Relaxed structures: P21/c MoO2(10-1) on Immm Li2PdO2(001)

2 cells of MoO2(10-1) on 5 of Li2PdO2(001), with [010] along [110]; the film is strained by +4.9% and −1.9% in the plane and −1.1% along its normal. The learned potential PET-MAD placed the film on the substrate, for up to three pairs of terminations. DFT then relaxed up to 6 Å on each side of the interface, with the rest of the substrate held and the rest of the film rigid, and the same atoms of each slab alone.

The interface (50 Li, 20 Mo, 90 O and 25 Pd atoms), relaxed in r2SCAN+rVV10:
185
Lattice="2.9884 3.7321 0 -8.9654 7.4641 0 0 0 50.4" pbc="T T F"
Li -1.5 1.86 7.432
Li 1.488 1.86 7.432
Li -4.489 5.592 7.432
Li -1.5 5.592 7.432
Li -4.489 9.324 7.432
O -1.496 3.725 7.563
O 1.492 3.725 7.563
O -7.473 7.457 7.563
O -4.485 7.457 7.563
O -1.496 7.457 7.563
Pd -2.989 3.728 8.917
Pd -0.001 3.728 8.917
Pd -5.977 7.46 8.917
Pd -2.989 7.46 8.917
Pd -5.977 11.192 8.917
O -1.495 3.729 10.318
O 1.493 3.729 10.318
O -7.472 7.461 10.318
O -4.484 7.461 10.318
O -1.495 7.461 10.318
Li -1.495 1.862 10.785
Li -4.484 5.595 10.785
Li -1.495 5.595 10.785
Li -7.472 9.327 10.785
Li -4.484 9.327 10.785
Li -2.986 3.729 11.668
Li 0.002 3.729 11.668
Li -5.975 7.461 11.668
Li -2.986 7.461 11.668
Li -5.975 11.193 11.668
O 0 1.863 12.122
O -5.977 5.595 12.122
O -2.988 5.595 12.122
O 0 5.595 12.122
O -5.977 9.327 12.122
Pd -1.494 1.866 13.504
Pd 1.494 1.866 13.504
Pd -4.483 5.598 13.504
Pd -1.494 5.598 13.504
Pd -4.483 9.33 13.504
O 0 1.866 14.891
O -5.977 5.598 14.891
O -2.988 5.598 14.891
O 0 5.598 14.891
O -5.977 9.33 14.891
Li 0 0 15.337
Li -2.988 3.732 15.337
Li 0 3.732 15.337
Li -5.977 7.464 15.337
Li -2.988 7.464 15.337
Li -1.494 1.866 16.25
Li 1.494 1.866 16.25
Li -4.483 5.598 16.25
Li -1.494 5.598 16.25
Li -4.483 9.33 16.25
O -4.483 3.732 16.697
O -1.494 3.732 16.697
O 1.494 3.732 16.697
O -7.471 7.464 16.697
O -4.483 7.464 16.697
Pd 0 0 18.084
Pd -2.988 3.732 18.084
Pd 0 3.732 18.084
Pd -5.977 7.464 18.084
Pd -2.988 7.464 18.084
O -4.483 3.732 19.47
O -1.494 3.732 19.47
O 1.494 3.732 19.47
O -7.471 7.464 19.47
O -4.483 7.464 19.47
Li -1.494 1.866 19.917
Li 1.494 1.866 19.917
Li -4.483 5.598 19.917
Li -1.494 5.598 19.917
Li -4.483 9.33 19.917
Li 0 0 20.83
Li -2.988 3.732 20.83
Li 0 3.732 20.83
Li -5.977 7.464 20.83
Li -2.988 7.464 20.83
O 0 1.866 21.276
O -5.977 5.598 21.276
O -2.988 5.598 21.276
O 0 5.598 21.276
O -5.977 9.33 21.276
Pd -1.494 1.866 22.663
Pd 1.494 1.866 22.663
Pd -4.483 5.598 22.663
Pd -1.494 5.598 22.663
Pd -4.483 9.33 22.663
O -0.003 1.863 24.046
O -5.977 5.598 24.044
O -2.987 5.594 24.045
O 0.001 5.593 24.046
O -5.98 9.333 24.044
Li -2.99 3.728 24.514
Li -0.01 3.728 24.517
Li 2.984 3.73 24.508
Li -5.978 7.466 24.506
Li -2.991 7.462 24.506
Li -1.501 1.86 25.396
Li 1.486 1.862 25.398
Li -4.486 5.596 25.395
Li -1.498 5.593 25.41
Li -4.482 9.334 25.399
O -4.469 3.721 25.842
O -7.488 7.469 25.844
O -4.492 7.471 25.832
O -1.49 3.73 25.867
O 1.471 3.719 25.867
Pd -5.981 7.498 27.236
Pd -2.997 7.462 27.23
Pd -2.988 3.701 27.262
Pd -0.015 3.708 27.278
Pd 2.98 3.72 27.252
O -1.511 7.394 28.539
O 1.476 3.674 28.607
O -7.454 7.51 28.58
O -4.494 7.513 28.599
Li -1.379 1.813 28.714
O -1.502 3.721 28.678
Li -4.519 5.593 28.726
Li 1.281 1.86 28.943
Li -4.649 9.385 28.936
Li -1.32 5.606 29.091
O -0.353 1.549 30.481
O -5.005 5.179 30.544
O -0.412 6.422 30.954
O -4.913 10.129 30.991
Mo -1.658 2.307 31.659
Mo -6.177 6.011 31.749
Mo 0.365 0.477 31.908
Mo -4.12 4.202 31.95
O -2.239 4.087 32.636
O -6.732 7.818 32.648
O -0.028 2.311 32.846
O -4.494 6.029 32.86
O 0.435 5.061 33.086
O -4.063 8.776 33.13
O 2.486 3.175 33.253
O -1.994 6.892 33.257
Mo -1.283 5.068 34.132
Mo -5.787 8.806 34.149
Mo 0.687 3.487 34.269
Mo -3.802 7.205 34.302
O -3.107 5.378 35.116
O -7.605 9.115 35.109
O -1.028 3.499 35.309
O -5.52 7.228 35.315
O -0.593 6.251 35.49
O -5.08 9.982 35.498
O 1.637 4.533 35.665
O -2.847 8.257 35.679
Mo -3.92 4.217 36.5
Mo -8.403 7.949 36.5
Mo -2.023 2.518 36.702
Mo -6.506 6.25 36.702
O -0.126 2.197 37.543
O -4.609 5.929 37.543
O -2.361 4.184 37.738
O -6.843 7.916 37.738
O 2.562 3.233 37.892
O -1.921 6.965 37.892
O 0.16 5.073 38.076
O -4.322 8.805 38.076
Mo 0.834 3.257 38.908
Mo -3.648 6.989 38.908
Mo -1.647 5.401 39.057
Mo -6.13 9.133 39.057
O -0.945 3.553 39.974
O -5.428 7.285 39.974
O 1.121 1.7 40.116
O -3.361 5.432 40.116
O 1.551 4.424 40.359
O -2.932 8.156 40.359
O -0.719 6.343 40.56
O -5.201 10.075 40.56
Mo -1.803 2.5 41.264
Mo -6.285 6.232 41.264
Mo 0.217 0.734 41.456
Mo -4.266 4.466 41.456
O -2.606 3.939 42.284
O -7.089 7.671 42.284
O -0.855 1.681 42.717
O -5.337 5.413 42.717

The strained slab of P21/c MoO2(10-1) alone (20 Mo and 40 O atoms), relaxed in r2SCAN+rVV10:
60
Lattice="2.9884 3.7321 0 -8.9654 7.4641 0 0 0 25.6" pbc="T T F"
O -0.604 1.418 6.71
O -5.087 5.151 6.71
O -0.484 6.462 7.17
O -4.967 10.194 7.17
Mo -1.777 2.283 7.898
Mo -6.259 6.015 7.898
Mo 0.28 0.49 8.137
Mo -4.202 4.222 8.137
O -2.309 4.111 8.823
O -6.792 7.843 8.823
O -0.111 2.309 9.042
O -4.593 6.041 9.042
O 0.337 5.068 9.311
O -4.146 8.8 9.311
O 2.413 3.171 9.447
O -2.07 6.903 9.447
Mo -1.381 5.075 10.342
Mo -5.863 8.807 10.342
Mo 0.593 3.488 10.485
Mo -3.889 7.22 10.485
O 1.275 1.655 11.31
O -3.208 5.387 11.31
O -1.121 3.5 11.511
O -5.604 7.232 11.511
O -0.69 6.251 11.7
O -5.173 9.983 11.7
O 1.546 4.532 11.875
O -2.936 8.264 11.875
Mo -4.009 4.222 12.701
Mo -8.491 7.954 12.701
Mo -2.111 2.523 12.903
Mo -6.594 6.255 12.903
O -0.215 2.202 13.744
O -4.698 5.934 13.744
O -2.449 4.189 13.939
O -6.932 7.921 13.939
O 2.474 3.238 14.094
O -2.009 6.97 14.094
O 0.072 5.078 14.278
O -4.411 8.81 14.278
Mo 0.746 3.262 15.109
Mo -3.737 6.994 15.109
Mo -1.736 5.406 15.259
Mo -6.219 9.138 15.259
O -1.034 3.558 16.175
O -5.516 7.29 16.175
O 1.033 1.705 16.317
O -3.45 5.438 16.317
O 1.462 4.429 16.56
O -3.02 8.161 16.56
O -0.807 6.348 16.761
O -5.29 10.08 16.761
Mo -1.891 2.505 17.465
Mo -6.374 6.237 17.465
Mo 0.129 0.739 17.657
Mo -4.354 4.471 17.657
O -2.695 3.944 18.485
O -7.178 7.676 18.485
O -0.943 1.686 18.918
O -5.426 5.418 18.918
